Relaxed point defects in Ag2Ga3MgNaZnS8 (P2)

Each is one defect in a periodic cell, named by the atoms that it adds and removes. Nearby atoms may have rearranged, and its site needn't be the most stable one. Unless it was free, the lattice is the bulk crystal's, which may come from another functional.

Zn in place of one S atom (Ag8Ga12Mg4Na4S31Zn5, charge +1, atomic moments summing to 0.5 μB), relaxed in r2SCAN:
64
Lattice="0.0233 0 -11.538 0.0116 -10.5994 -5.769 -11.4209 0 -5.7855" pbc="T T T"
Ag -11.328 -8.021 -20.238
S -7.264 -9.224 -18.823
S -9.937 -6.578 -18.628
Ag -11.276 -10.512 -17.407
Ga -8.471 -7.91 -17.427
Ga -2.823 -7.944 -17.288
Ga -11.392 -5.347 -17.291
Ag -0.156 -10.416 -17.052
S -7.101 -6.551 -16.13
S -9.683 -9.087 -15.958
S -4.024 -9.235 -15.878
S -10.155 -4.042 -15.913
S -4.383 -4.041 -15.861
S -7.167 -1.335 -15.703
Ag -5.658 -7.891 -14.522
Mg -2.936 -5.457 -14.455
Mg -8.506 -5.256 -14.492
Zn -5.675 -2.599 -14.495
Ga -8.492 -0.014 -14.459
Ga -2.843 -10.588 -14.384
Ga -8.53 -10.415 -14.384
Ag -11.299 -7.952 -14.41
Zn -11.364 -2.625 -14.44
S -9.957 -1.241 -13.275
S -4.292 -1.208 -13.279
S -6.867 -4.072 -13.054
S -1.589 -9.214 -12.984
S -7.215 -9.128 -12.973
S -1.388 -4.274 -12.945
S -9.895 -6.548 -12.792
S -4.266 -6.657 -12.735
Ga -8.484 -7.923 -11.564
Ga -11.393 -5.28 -11.55
Ga -2.811 -7.991 -11.521
Ga -5.683 -5.265 -11.523
Na -2.921 -2.573 -11.541
Na -8.501 -2.545 -11.529
Ag -5.709 -0.03 -11.52
S -7.145 -6.565 -10.263
S -9.71 -9.25 -10.179
S -1.42 -6.641 -10.247
S -4.025 -9.272 -10.105
S -10.199 -4.053 -10.022
S -4.502 -4.069 -10.003
S -1.449 -1.308 -9.802
S -7.13 -1.164 -9.773
Ag -5.641 -7.942 -8.696
Ga -2.838 -10.548 -8.612
Mg -8.519 -5.259 -8.642
Mg -2.825 -5.277 -8.647
Zn -5.698 -2.535 -8.615
Zn -10.712 -0.696 -7.895
S -4.249 -1.241 -7.395
S -1.583 -9.179 -7.204
S -1.185 -4.059 -7.234
S -6.967 -3.971 -7.224
S -4.228 -6.581 -7.028
Na -8.846 -2.282 -6.039
Ga -5.683 -5.201 -5.806
Ag -5.739 -0.056 -5.74
Na -2.643 -2.403 -5.649
S -1.412 -6.624 -4.52
S -1.089 -1.059 -3.845
Zn -0.182 -2.961 -2.758

Zn in place of one S atom (Ag8Ga12Mg4Na4S31Zn5, charge -1, atomic moments summing to 0.6 μB), loosely relaxed in r2SCAN:
64
Lattice="0.0233 0 -11.538 0.0116 -10.5994 -5.769 -11.4209 0 -5.7855" pbc="T T T"
S -7.27 -9.289 -18.634
S -9.969 -6.719 -18.643
Ga -11.341 -5.312 -17.404
Ga -8.523 -7.962 -17.326
Ag -0.123 -10.405 -17.23
S -7.154 -6.522 -16.085
S -10.184 -4 -15.952
S -9.772 -9.172 -15.873
S -3.987 -9.17 -15.854
S -4.399 -4.055 -15.88
S -7.107 -1.296 -15.516
Ag -0.535 -8.572 -15.033
Ag -5.656 -7.867 -14.492
Mg -2.796 -5.277 -14.453
Mg -8.48 -5.075 -14.522
Ga -8.533 -10.469 -14.392
Ag -11.308 -7.799 -14.418
Zn -11.383 -2.603 -14.421
Zn -5.564 -2.548 -14.442
Ga -2.859 -10.576 -14.348
Ga -8.669 -0.086 -14.268
S -4.222 -1.16 -13.203
S -7.289 -9.087 -13.058
S -6.741 -4.064 -13.084
S -1.17 -4.066 -13.054
S -9.909 -1.565 -13.037
S -1.576 -9.293 -12.887
S -9.892 -6.315 -12.933
S -4.155 -6.585 -12.804
Ga -8.67 -7.866 -11.624
Ga -11.374 -5.169 -11.604
Na -2.764 -2.556 -11.551
Ag -5.879 -10.562 -11.462
Ga -2.816 -7.976 -11.529
Ga -5.594 -5.247 -11.529
Ag -11.283 -0.127 -11.531
Na -8.371 -2.838 -11.417
Ag -5.651 -0.042 -11.421
S -7.116 -6.495 -10.379
S -1.412 -6.574 -10.328
Zn -9.694 -9.277 -10.064
S -4.109 -9.168 -10.108
S -10.22 -4.074 -9.971
S -4.409 -4.005 -10.029
S -7.168 -1.222 -9.8
S -1.405 -1.214 -9.774
Ga -2.858 -10.499 -8.677
Ag -5.886 -7.951 -8.69
Mg -8.553 -5.384 -8.665
Mg -2.836 -5.326 -8.673
Zn -5.703 -2.558 -8.643
Zn -11.389 -2.49 -8.597
S -4.384 -1.142 -7.416
S -10.065 -1.024 -7.382
S -1.64 -9.077 -7.305
S -6.939 -4.072 -7.294
S -1.263 -4.042 -7.289
S -4.312 -6.602 -7.074
Ga -2.871 -7.907 -5.821
Ga -5.702 -5.247 -5.797
Na -8.52 -2.459 -5.843
Na -2.823 -2.473 -5.804
S -1.466 -6.508 -4.613
S -1.406 -1.183 -4.039

Zn in place of one Ag atom (Ag7Ga12Mg4Na4S32Zn5, charge +1), relaxed in r2SCAN:
64
Lattice="0.0233 0 -11.538 0.0116 -10.5994 -5.769 -11.4209 0 -5.7855" pbc="T T T"
Ga -8.56 -10.589 -20.235
Ag -11.39 -7.911 -20.22
S -7.358 -9.213 -18.803
S -9.938 -6.594 -18.576
Ga -8.552 -7.979 -17.33
Ga -11.395 -5.281 -17.327
S -7.137 -6.61 -16.098
S -9.791 -9.183 -15.863
S -4.059 -9.184 -15.902
S -10.158 -4.067 -15.862
S -4.469 -4.064 -15.819
S -7.094 -1.193 -15.653
Ga -2.794 -10.495 -14.487
Mg -8.524 -5.298 -14.461
Zn -11.373 -2.566 -14.502
Ga -8.585 -10.494 -14.381
Ag -5.693 -7.92 -14.426
Mg -2.844 -5.294 -14.414
Zn -5.689 -2.552 -14.431
S -10.019 -1.202 -13.269
S -4.293 -1.187 -13.208
S -7.317 -9.193 -12.963
S -1.585 -9.197 -12.997
S -6.904 -4.07 -13.05
S -1.211 -4.069 -13.008
S -4.23 -6.607 -12.776
S -9.957 -6.537 -12.801
Ga -8.576 -7.934 -11.581
Ga -5.705 -5.281 -11.551
Ga -11.407 -5.195 -11.555
Na -8.551 -2.544 -11.573
Ga -2.822 -7.981 -11.54
Na -2.865 -2.57 -11.511
Ag -5.777 -0.021 -11.51
S -7.176 -6.61 -10.304
S -1.431 -6.597 -10.297
S -9.87 -9.243 -10.21
S -4.02 -9.204 -10.062
S -4.503 -4.081 -10.045
S -10.193 -4.018 -10.028
S -1.282 -1.096 -9.98
S -7.196 -1.207 -9.782
Ag -5.703 -7.946 -8.654
Mg -8.553 -5.299 -8.669
Mg -2.839 -5.298 -8.67
Zn -5.702 -2.554 -8.663
Ga -2.827 -10.593 -8.631
Ag -0.004 -7.905 -8.63
S -4.215 -1.198 -7.551
S -6.897 -4.084 -7.286
S -1.196 -4.024 -7.309
S -10.125 -1.089 -7.35
S -1.532 -9.252 -7.122
S -4.214 -6.606 -7.03
Zn 0.01 -10.522 -5.77
Ga -5.688 -5.279 -5.779
Na -8.534 -2.565 -5.826
Na -2.851 -2.554 -5.779
Ag -5.62 -0.023 -5.789
Ga -2.819 -7.934 -5.75
Ag 0.012 -0.013 -5.749
S -1.435 -6.542 -4.529
S -1.399 -1.22 -4.057
Zn -0.022 -2.567 -2.827

Zn in place of one Ga atom (Ag8Ga11Mg4Na4S32Zn5, charge -1), relaxed in r2SCAN:
64
Lattice="0.0233 0 -11.538 0.0116 -10.5994 -5.769 -11.4209 0 -5.7855" pbc="T T T"
Ga -8.551 -10.543 -20.213
S -7.315 -9.2 -18.763
S -9.935 -6.596 -18.568
Ga -8.543 -7.964 -17.323
Ga -2.812 -7.939 -17.269
Ga -11.392 -5.265 -17.327
S -7.136 -6.584 -16.089
S -9.762 -9.2 -15.883
S -4.074 -9.205 -15.874
S -10.176 -4.057 -15.846
S -4.464 -4.057 -15.812
S -7.113 -1.206 -15.619
Ga -2.845 -10.55 -14.431
Ga -8.538 -10.548 -14.429
Ag -11.379 -7.902 -14.407
Ag -5.692 -7.919 -14.424
Ag -0.02 -7.913 -14.443
Mg -8.553 -5.31 -14.441
Mg -2.809 -5.311 -14.436
Zn -5.688 -2.557 -14.43
S -10.009 -1.202 -13.277
S -4.276 -1.196 -13.241
S -6.906 -4.058 -13.053
S -7.298 -9.216 -12.986
S -1.613 -9.215 -12.974
S -1.19 -4.062 -13.026
S -9.895 -6.574 -12.823
S -4.232 -6.575 -12.781
Ga -8.556 -7.939 -11.6
Zn -11.4 -5.227 -11.561
Na -8.598 -2.579 -11.552
Ag -11.408 -10.538 -11.537
Ga -2.832 -7.962 -11.547
Ga -5.703 -5.255 -11.545
Na -2.833 -2.561 -11.545
Ag -11.407 -0.036 -11.533
Ag -5.706 -0.017 -11.539
S -7.142 -6.591 -10.319
S -1.432 -6.598 -10.305
S -9.759 -9.155 -10.108
S -4.058 -9.189 -10.098
S -4.48 -4.064 -10.053
S -10.158 -4.055 -10.002
S -7.129 -1.219 -9.857
S -1.404 -1.167 -9.867
Ag -5.703 -7.912 -8.653
Mg -8.563 -5.287 -8.681
Mg -2.827 -5.286 -8.656
Zn -11.356 -2.579 -8.676
Zn -5.7 -2.56 -8.662
Zn -0.041 -2.579 -8.655
Ga -2.832 -10.544 -8.647
S -10.014 -1.153 -7.462
S -4.284 -1.212 -7.465
S -6.915 -4.068 -7.276
S -1.232 -4.059 -7.332
S -1.636 -9.167 -7.216
S -4.246 -6.583 -7.011
Ga -5.691 -5.256 -5.778
Na -2.804 -2.588 -5.791
Na -8.568 -2.549 -5.803
Ag -5.692 -0.018 -5.754
S -1.488 -6.574 -4.516
S -1.41 -1.218 -4.048

Ga in place of one S atom (Ag8Ga13Mg4Na4S31Zn4, charge +1), relaxed in r2SCAN:
64
Lattice="0.0233 0 -11.538 0.0116 -10.5994 -5.769 -11.4209 0 -5.7855" pbc="T T T"
Ag -11.323 -8.015 -20.264
S -7.281 -9.197 -18.857
S -9.963 -6.539 -18.653
Ga -8.481 -7.864 -17.473
Ag -11.306 -10.478 -17.415
Ag -0.19 -10.405 -17.092
S -7.113 -6.511 -16.168
S -9.726 -8.997 -16.019
S -4.05 -9.227 -15.914
S -10.225 -4.091 -15.872
S -4.386 -4.014 -15.891
S -7.169 -1.309 -15.709
Ag -5.659 -7.854 -14.568
Mg -2.984 -5.468 -14.484
Mg -8.522 -5.265 -14.493
Zn -5.671 -2.58 -14.506
Ga -8.514 -0.002 -14.472
Ga -2.868 -10.564 -14.405
Ga -8.601 -10.288 -14.441
Ag -11.295 -7.855 -14.426
Zn -11.4 -2.609 -14.429
S -9.98 -1.221 -13.285
S -4.276 -1.187 -13.301
S -6.886 -4.051 -13.075
S -1.61 -9.186 -13.015
S -7.246 -9.065 -13.017
S -1.462 -4.323 -12.939
S -9.916 -6.507 -12.778
S -4.307 -6.651 -12.746
Ga -8.505 -7.895 -11.572
Na -2.925 -2.561 -11.552
Ag -5.748 -0.035 -11.552
Ga -2.843 -7.987 -11.541
Ga -0.03 -5.366 -11.504
Ga -5.71 -5.243 -11.539
Na -8.535 -2.539 -11.535
S -7.161 -6.55 -10.27
S -9.731 -9.259 -10.217
S -1.479 -6.643 -10.24
S -4.026 -9.3 -10.134
S -10.245 -4.034 -10.016
S -4.533 -4.035 -10.026
S -1.465 -1.288 -9.809
S -7.198 -1.111 -9.783
Ag -5.633 -7.954 -8.741
Mg -8.548 -5.233 -8.675
Mg -2.862 -5.24 -8.656
Zn -5.738 -2.481 -8.652
Ga -2.798 -10.534 -8.627
Ga -10.585 -0.886 -7.8
S -4.265 -1.228 -7.415
S -6.972 -3.962 -7.267
S -1.572 -9.142 -7.221
S -1.231 -4.029 -7.224
S -4.252 -6.572 -7.054
Na -8.818 -2.457 -5.927
Ga -2.865 -7.929 -5.776
Ga -0.016 -5.252 -5.759
Ga -5.685 -5.171 -5.835
Ag -5.795 -0.031 -5.801
Na -2.621 -2.323 -5.626
S -1.441 -6.621 -4.527
S -1.007 -1.017 -3.812
Zn -0.135 -3.006 -2.601

Ga in place of one S atom (Ag8Ga13Mg4Na4S31Zn4, charge +3), relaxed in r2SCAN:
64
Lattice="0.0233 0 -11.538 0.0116 -10.5994 -5.769 -11.4209 0 -5.7855" pbc="T T T"
S -7.265 -9.228 -18.768
S -9.96 -6.612 -18.629
Ga -8.458 -7.858 -17.436
Ga -11.365 -5.329 -17.303
Ga -2.877 -7.883 -17.238
Ag -0.196 -10.293 -16.875
S -7.105 -6.562 -16.093
S -9.647 -9.159 -15.934
S -4.048 -9.216 -15.853
S -10.141 -4.002 -15.95
S -4.373 -4.031 -15.854
S -7.166 -1.331 -15.648
Ga -8.034 -10.143 -14.687
Ag -11.37 -8.052 -14.487
Ag 0.016 -8.04 -14.465
Mg -8.516 -5.214 -14.505
Zn -11.374 -2.62 -14.471
Zn -5.685 -2.636 -14.473
Ga -2.851 -10.589 -14.385
Ag -5.738 -7.966 -14.441
Mg -2.93 -5.422 -14.421
Ga -8.489 -0.001 -14.424
S -9.981 -1.233 -13.291
S -4.299 -1.249 -13.252
S -1.589 -9.249 -12.962
S -1.319 -4.183 -12.965
S -6.871 -4.097 -13.044
S -9.919 -6.597 -12.867
S -7.205 -9.253 -12.838
S -4.257 -6.67 -12.749
Ga -8.533 -7.891 -11.563
Ga -11.4 -5.323 -11.615
Na -8.531 -2.566 -11.602
Ag -11.358 -0.024 -11.648
Ga -2.801 -7.988 -11.529
Ga -5.679 -5.289 -11.533
Na -2.935 -2.608 -11.521
Ag -5.686 -0.03 -11.518
S -7.133 -6.603 -10.29
S -1.402 -6.626 -10.264
S -9.694 -9.201 -10.127
S -4.021 -9.249 -10.091
S -10.152 -4.12 -10.092
S -4.489 -4.118 -10.005
S -7.109 -1.286 -9.811
S -1.478 -1.311 -9.815
Ag -5.661 -7.952 -8.67
Ga -2.92 -10.535 -8.571
Mg -8.493 -5.329 -8.645
Mg -2.817 -5.293 -8.632
Zn -5.638 -2.633 -8.582
Ga -10.861 -0.109 -7.847
S -4.262 -1.249 -7.411
S -1.639 -9.158 -7.189
S -1.181 -4.05 -7.242
S -6.986 -4 -7.215
S -4.254 -6.575 -7.016
Na -8.754 -2.254 -6.013
Ga -5.684 -5.195 -5.78
Na -2.655 -2.379 -5.67
Ag -5.617 -0.187 -5.625
S -1.418 -6.598 -4.514
S -1.05 -1.029 -3.752
Zn -0.341 -3.115 -3.105

Ga in place of one S atom (Ag8Ga13Mg4Na4S31Zn4, charge -1), relaxed in r2SCAN:
64
Lattice="0.0233 0 -11.538 0.0116 -10.5994 -5.769 -11.4209 0 -5.7855" pbc="T T T"
Ga -10.002 -9.254 -21.56
S -7.26 -9.286 -18.674
S -9.972 -6.694 -18.654
Ga -11.377 -5.307 -17.383
Ag -0.246 -10.483 -17.286
Ga -8.519 -8.002 -17.344
S -7.172 -6.539 -16.111
S -9.776 -9.188 -15.888
S -3.986 -9.174 -15.872
S -4.426 -4.061 -15.864
S -10.181 -4.044 -15.933
S -7.056 -1.319 -15.59
Ag -5.648 -7.851 -14.52
Ag -0.265 -7.94 -14.501
Mg -8.513 -5.162 -14.486
Ga -2.825 -10.558 -14.394
Ga -8.525 -10.488 -14.412
Ag -11.277 -7.792 -14.404
Mg -2.828 -5.269 -14.439
Zn -11.362 -2.585 -14.423
Zn -5.585 -2.566 -14.428
Ga -8.574 -0.018 -14.44
S -4.222 -1.176 -13.208
S -7.251 -9.125 -13.093
S -6.78 -4.083 -13.077
S -1.173 -4.063 -13.058
S -9.87 -1.468 -13.146
S -1.608 -9.279 -12.89
S -9.867 -6.402 -12.852
S -4.182 -6.584 -12.792
Ga -11.355 -5.197 -11.594
Na -2.808 -2.601 -11.552
Ag -11.279 -0.146 -11.586
Ga -8.599 -8.039 -11.548
Ga -2.855 -7.994 -11.522
Ga -5.645 -5.273 -11.52
Na -8.428 -2.771 -11.478
Ag -5.658 -0.052 -11.434
S -7.125 -6.55 -10.341
S -1.423 -6.6 -10.326
S -4.136 -9.191 -10.106
S -10.211 -4.05 -9.98
S -4.438 -4.046 -10.029
S -1.429 -1.266 -9.801
S -7.164 -1.245 -9.816
Ga -2.866 -10.506 -8.684
Mg -8.542 -5.354 -8.692
Mg -2.817 -5.312 -8.669
Zn -5.687 -2.559 -8.65
Ag -5.819 -7.924 -8.648
Zn -11.391 -2.474 -8.602
S -4.314 -1.175 -7.452
S -10.059 -1.017 -7.373
S -1.653 -9.058 -7.324
S -6.935 -4.071 -7.3
S -1.214 -4.05 -7.292
S -4.28 -6.575 -7.054
Ga -2.85 -7.904 -5.801
Ga -5.709 -5.248 -5.798
Na -8.545 -2.501 -5.842
Na -2.809 -2.519 -5.789
Ag -5.835 -0.015 -5.771
S -1.503 -6.458 -4.605
S -1.397 -1.166 -4.055

Ga in place of one S atom (Ag8Ga13Mg4Na4S31Zn4, charge -3), loosely relaxed in r2SCAN:
64
Lattice="0.0233 0 -11.538 0.0116 -10.5994 -5.769 -11.4209 0 -5.7855" pbc="T T T"
Ga -9.749 -8.741 -21.179
Ga -8.582 -10.536 -20.194
S -7.185 -9.282 -18.55
S -10.032 -6.661 -18.382
Ga -8.502 -7.997 -17.266
Ga -11.379 -5.255 -17.222
S -7.139 -6.527 -16.056
S -9.747 -9.256 -15.853
S -3.995 -9.177 -15.858
S -4.44 -4.068 -15.894
S -10.167 -3.934 -15.85
S -7.118 -1.28 -15.634
Ag -0.42 -7.837 -14.562
Ag -5.639 -7.856 -14.457
Mg -2.81 -5.249 -14.452
Mg -8.504 -5.145 -14.465
Zn -5.649 -2.556 -14.498
Ga -2.773 -10.553 -14.418
Ag -11.372 -7.946 -14.409
Zn -11.354 -2.455 -14.404
S -4.231 -1.229 -13.269
S -7.263 -9.241 -13.163
S -6.763 -4.056 -13.11
S -9.812 -1.431 -13.091
S -1.174 -4.082 -13.003
S -1.596 -9.243 -12.884
S -9.927 -6.451 -12.948
S -4.12 -6.565 -12.831
Ga -8.801 -8.278 -11.703
Ag -11.303 -0.113 -11.586
Ga -2.852 -7.973 -11.514
Ga -5.58 -5.231 -11.515
Na -2.662 -2.407 -11.545
Ag -10.977 -10.113 -11.419
Na -8.458 -2.911 -11.438
Ag -5.583 -0.11 -11.434
S -7.062 -6.623 -10.578
S -1.465 -6.592 -10.236
S -4.115 -9.177 -10.077
S -4.294 -3.945 -10.093
S -10.272 -4.209 -10.029
S -7.101 -1.357 -9.876
S -1.24 -1.04 -9.853
Mg -8.964 -6.141 -9.064
Ga -2.84 -10.534 -8.688
Ag -5.997 -7.889 -8.711
Mg -2.862 -5.285 -8.652
Ga -8.504 -0.045 -8.702
Zn -5.671 -2.67 -8.636
Zn -11.381 -2.597 -8.639
S -10.014 -1.186 -7.461
S -4.29 -1.182 -7.498
S -6.92 -4.252 -7.423
S -1.24 -3.983 -7.344
S -1.604 -9.248 -7.218
S -4.289 -6.648 -7.105
Ga -2.866 -7.976 -5.853
Ga 0.011 -5.229 -5.912
Na -8.446 -2.634 -5.936
Ga -5.713 -5.272 -5.847
Na -2.842 -2.518 -5.797
Ag -5.785 -0.009 -5.771
S -1.607 -6.421 -4.712
S -1.386 -1.223 -4.069

Ga in place of one S atom (Ag8Ga13Mg4Na4S31Zn4, charge +2, atomic moments summing to 0.6 μB), loosely relaxed in r2SCAN:
64
Lattice="0.0233 0 -11.538 0.0116 -10.5994 -5.769 -11.4209 0 -5.7855" pbc="T T T"
Ga -8.481 -10.595 -20.206
Ag -11.369 -8.027 -20.229
S -7.262 -9.208 -18.803
S -9.943 -6.579 -18.636
Ag -11.277 -10.532 -17.444
Ga -8.455 -7.868 -17.43
Ga -2.862 -7.893 -17.255
Ga -11.374 -5.347 -17.292
Ag -0.148 -10.47 -16.981
S -7.098 -6.53 -16.122
S -9.693 -9.094 -15.997
S -4.048 -9.208 -15.861
S -10.164 -4.028 -15.911
S -4.361 -4.01 -15.872
S -7.137 -1.297 -15.661
Ga -8.453 -10.402 -14.532
Ag -5.694 -7.887 -14.486
Mg -8.513 -5.246 -14.492
Zn -5.667 -2.606 -14.486
Ga -2.876 -10.568 -14.369
Ag -11.315 -8.077 -14.415
Mg -2.955 -5.439 -14.434
Zn -11.38 -2.622 -14.435
S -9.955 -1.25 -13.284
S -4.27 -1.233 -13.263
S -6.853 -4.093 -13.066
S -7.26 -9.18 -12.985
S -1.593 -9.23 -12.966
S -1.353 -4.216 -12.953
S -9.91 -6.581 -12.827
S -4.254 -6.67 -12.727
Ga -8.51 -7.94 -11.571
Ga -11.401 -5.319 -11.595
Na -8.489 -2.569 -11.585
Ga -2.79 -7.985 -11.507
Ga -5.676 -5.277 -11.528
Na -2.915 -2.575 -11.513
Ag -5.679 -0.001 -11.537
S -7.131 -6.604 -10.292
S -1.4 -6.635 -10.239
S -3.996 -9.294 -10.104
S -9.722 -9.234 -10.148
S -10.155 -4.099 -10.079
S -4.496 -4.088 -10.005
S -1.488 -1.306 -9.759
S -7.108 -1.211 -9.836
Ag -5.625 -7.965 -8.701
Mg -8.486 -5.311 -8.653
Ga -2.854 -10.525 -8.555
Mg -2.821 -5.273 -8.635
Zn -5.685 -2.563 -8.625
Ga -10.745 -0.477 -7.76
S -4.288 -1.228 -7.4
S -1.618 -9.149 -7.163
S -6.982 -3.971 -7.234
S -1.197 -4.042 -7.212
S -4.249 -6.567 -7.026
Na -8.766 -2.303 -5.946
Ga -5.681 -5.172 -5.803
Na -2.642 -2.316 -5.669
Ag -5.739 -0.051 -5.731
S -1.417 -6.604 -4.504
S -0.97 -1.018 -3.747
Zn -0.347 -3.13 -3.059

Ga in place of one S atom (Ag8Ga13Mg4Na4S31Zn4, charge -2, atomic moments summing to 0.5 μB), relaxed in r2SCAN:
64
Lattice="0.0233 0 -11.538 0.0116 -10.5994 -5.769 -11.4209 0 -5.7855" pbc="T T T"
Ga -10.04 -9.223 -21.534
Ga -8.592 -10.571 -20.233
S -7.244 -9.276 -18.642
S -9.974 -6.648 -18.569
Ag -0.137 -10.492 -17.3
Ga -8.516 -7.993 -17.329
Ga -11.37 -5.269 -17.333
S -7.161 -6.528 -16.09
S -9.771 -9.198 -15.885
S -3.98 -9.17 -15.866
S -4.423 -4.073 -15.869
S -10.18 -3.999 -15.883
S -7.055 -1.312 -15.576
Ag -5.649 -7.864 -14.502
Ag -0.224 -7.881 -14.464
Mg -8.509 -5.153 -14.469
Ga -2.814 -10.56 -14.394
Ga -8.517 -10.523 -14.431
Ag -11.295 -7.816 -14.409
Mg -2.815 -5.277 -14.438
Zn -5.584 -2.569 -14.441
Zn -11.368 -2.547 -14.4
S -4.224 -1.181 -13.216
S -7.271 -9.141 -13.104
S -6.77 -4.073 -13.077
S -1.17 -4.06 -13.056
S -9.862 -1.446 -13.129
S -1.607 -9.253 -12.902
S -9.873 -6.422 -12.874
S -4.175 -6.572 -12.795
Ga -11.362 -5.227 -11.617
Na -2.789 -2.573 -11.568
Ag -11.291 -0.124 -11.59
Ga -8.659 -8.091 -11.524
Ga -2.855 -7.987 -11.524
Ga -5.629 -5.258 -11.504
Na -8.427 -2.779 -11.476
Ag -5.641 -0.038 -11.438
S -7.118 -6.553 -10.383
S -1.437 -6.588 -10.304
S -4.146 -9.178 -10.104
S -10.213 -4.089 -10.013
S -4.399 -4.018 -10.028
S -7.131 -1.261 -9.835
S -1.431 -1.26 -9.806
Ga -2.873 -10.503 -8.689
Ag -5.861 -7.91 -8.657
Mg -8.574 -5.444 -8.719
Mg -2.82 -5.305 -8.654
Zn -11.397 -2.518 -8.665
Zn -5.683 -2.574 -8.638
S -10.047 -1.108 -7.468
S -4.321 -1.164 -7.446
S -1.645 -9.102 -7.313
S -6.959 -4.094 -7.316
S -1.221 -4.04 -7.289
S -4.283 -6.59 -7.055
Ga -2.835 -7.919 -5.805
Ga -5.717 -5.25 -5.807
Na -8.553 -2.478 -5.833
Na -2.824 -2.52 -5.793
Ag -5.857 -0.004 -5.77
S -1.513 -6.461 -4.61
S -1.414 -1.167 -4.074

Ga in place of one Na atom (Ag8Ga13Mg4Na3S32Zn4, charge +2), relaxed in r2SCAN:
64
Lattice="0.0233 0 -11.538 0.0116 -10.5994 -5.769 -11.4209 0 -5.7855" pbc="T T T"
Ag -11.383 -7.935 -20.191
Ga -8.419 -10.525 -20.136
S -7.251 -9.171 -18.705
S -9.913 -6.553 -18.595
Ag -5.622 -10.591 -17.274
Ga -8.53 -7.911 -17.327
Ga -11.377 -5.244 -17.343
S -7.154 -6.554 -16.052
S -9.814 -9.159 -15.943
S -4.021 -9.17 -15.881
S -10.18 -4.047 -15.813
S -4.55 -4.066 -15.732
S -7.105 -1.211 -15.608
Ga -8.656 -10.522 -14.513
Ga -2.829 -10.543 -14.431
Ag -5.692 -7.927 -14.437
Mg -8.585 -5.295 -14.428
Mg -2.823 -5.274 -14.437
Zn -11.387 -2.636 -14.355
Zn -5.663 -2.471 -14.397
S -4.219 -1.214 -13.183
S -7.342 -9.267 -13.066
S -1.098 -4.07 -13.136
S -1.631 -9.18 -12.984
S -9.824 -1.348 -13.037
S -7.073 -3.899 -12.853
S -9.933 -6.636 -12.797
S -4.276 -6.543 -12.802
Ga -8.547 -8.058 -11.556
Ga -11.391 -5.285 -11.623
Ga -8.552 -2.57 -11.562
Ag -5.689 -10.594 -11.518
Ag -0.043 -10.576 -11.527
Ga -2.862 -7.94 -11.546
Ga -5.7 -5.279 -11.484
Na -2.647 -2.523 -11.529
S -7.157 -6.635 -10.317
S -1.445 -6.546 -10.338
S -10.018 -3.901 -10.259
S -4.076 -9.182 -10.099
S -4.429 -4.037 -10.105
S -7.283 -1.362 -10.076
S -9.756 -9.262 -10.045
S -1.266 -1.16 -9.725
Zn -5.701 -2.636 -8.751
Ga -2.844 -10.543 -8.663
Ag -0.024 -7.895 -8.684
Mg -8.506 -5.301 -8.684
Mg -2.833 -5.3 -8.666
Ag -5.658 -7.892 -8.627
S -4.423 -1.145 -7.596
S -10.002 -1.201 -7.509
S -6.914 -4.047 -7.302
S -1.6 -9.196 -7.226
S -1.238 -4.044 -7.223
S -4.227 -6.538 -6.989
Ga -2.812 -7.941 -5.788
Ga -5.721 -5.242 -5.764
Na -8.565 -2.554 -5.793
Na -3.032 -2.53 -5.818
Ag -11.42 0.001 -5.797
S -1.391 -6.555 -4.525
S -1.481 -1.236 -4.137
Zn -0.013 -2.474 -2.93

Ga in place of one Na atom (Ag8Ga13Mg4Na3S32Zn4, charge +1, atomic moments summing to 0.7 μB), relaxed in r2SCAN:
64
Lattice="0.0233 0 -11.538 0.0116 -10.5994 -5.769 -11.4209 0 -5.7855" pbc="T T T"
Ga -8.469 -10.51 -20.172
Ag -11.379 -7.922 -20.193
S -7.271 -9.174 -18.727
S -9.919 -6.557 -18.576
Ag 0.036 -10.595 -17.298
Ga -8.527 -7.926 -17.324
Ga -11.378 -5.241 -17.328
S -7.135 -6.562 -16.068
S -9.797 -9.158 -15.915
S -4.033 -9.183 -15.884
S -4.489 -4.058 -15.789
S -10.167 -4.041 -15.817
S -7.109 -1.214 -15.6
Ga -8.621 -10.519 -14.475
Ga -2.828 -10.545 -14.435
Ag -5.693 -7.936 -14.436
Mg -8.553 -5.295 -14.438
Mg -2.82 -5.288 -14.439
Zn -11.381 -2.592 -14.381
Zn -5.658 -2.52 -14.416
S -4.251 -1.202 -13.201
S -1.152 -4.069 -13.078
S -9.911 -1.225 -13.127
S -7.331 -9.242 -13.033
S -1.609 -9.196 -12.988
S -6.939 -4.011 -12.984
S -9.935 -6.592 -12.794
S -4.232 -6.586 -12.807
Ga -8.536 -7.998 -11.563
Ga -11.404 -5.269 -11.58
Ga -8.565 -2.563 -11.591
Ag -0.038 -10.583 -11.496
Ga -2.831 -7.955 -11.545
Ga -5.669 -5.288 -11.537
Na -2.734 -2.534 -11.533
Ag -5.666 -0.006 -11.498
S -7.143 -6.601 -10.318
S -1.43 -6.56 -10.318
S -9.759 -9.213 -10.084
S -4.063 -9.186 -10.103
S -4.447 -4.054 -10.085
S -10.137 -3.987 -10.129
S -7.251 -1.294 -9.985
S -1.323 -1.186 -9.777
Ga -2.85 -10.545 -8.653
Ag -0.006 -7.889 -8.656
Mg -8.529 -5.297 -8.681
Mg -2.828 -5.293 -8.666
Zn -5.711 -2.607 -8.737
Ag -5.67 -7.897 -8.645
S -4.39 -1.155 -7.567
S -10.02 -1.188 -7.498
S -6.917 -4.05 -7.295
S -1.607 -9.195 -7.222
S -1.214 -4.046 -7.247
S -4.228 -6.552 -7.009
Ga -2.829 -7.95 -5.789
Ga -5.705 -5.241 -5.776
Na -8.561 -2.532 -5.805
Na -2.961 -2.526 -5.835
Ag -5.7 -0.01 -5.737
S -1.419 -6.578 -4.531
S -1.473 -1.237 -4.104
Zn -0.023 -2.515 -2.895
